Relaxed crystal structures

ZrSe2 (R-3m), relaxed in r2SCAN+rVV10:
{"group": "R-3m", "cell": {"a": 3.789, "c": 20.385}, "sites": [["Zr", "3a", 0, 0, 0], ["Se", "6c", 0, 0, 0.4102]]}

HfS2 (R-3m), relaxed in r2SCAN+rVV10:
{"group": "R-3m", "cell": {"a": 3.63, "c": 19.352}, "sites": [["Hf", "3a", 0, 0, 0], ["S", "6c", 0, 0, 0.4076]]}

ZrS2 (R-3m), relaxed in r2SCAN+rVV10:
{"group": "R-3m", "cell": {"a": 3.675, "c": 19.263}, "sites": [["Zr", "3a", 0, 0, 0], ["S", "6c", 0, 0, 0.4081]]}

TiSe2 (R-3m), relaxed in r2SCAN+rVV10:
{"group": "R-3m", "cell": {"a": 3.541, "c": 20.071}, "sites": [["Ti", "3a", 0, 0, 0], ["Se", "6c", 0, 0, 0.4091]]}

Zr13Se24 (R-3), relaxed in r2SCAN+rVV10:
{"group": "R-3", "cell": {"a": 13.089, "c": 18.732}, "sites": [["Zr", "3a", 0, 0, 0], ["Zr", "3b", 0, 0, 0.5], ["Zr", "6c", 0, 0, 0.1692], ["Zr", "9d", 0.5, 0, 0.5], ["Zr", "18f", 0.3297, 0.1592, 0.5034], ["Se", "18f", 0.1644, -0.0037, 0.5852], ["Se", "18f", 0.6669, 0.0011, 0.5836], ["Se", "18f", 0.5002, 0.1657, 0.5857], ["Se", "18f", 0.1639, 0.4953, 0.5858]]}

HfSe2 (R-3m), relaxed in r2SCAN+rVV10:
{"group": "R-3m", "cell": {"a": 3.752, "c": 20.479}, "sites": [["Hf", "3a", 0, 0, 0], ["Se", "6c", 0, 0, 0.4094]]}
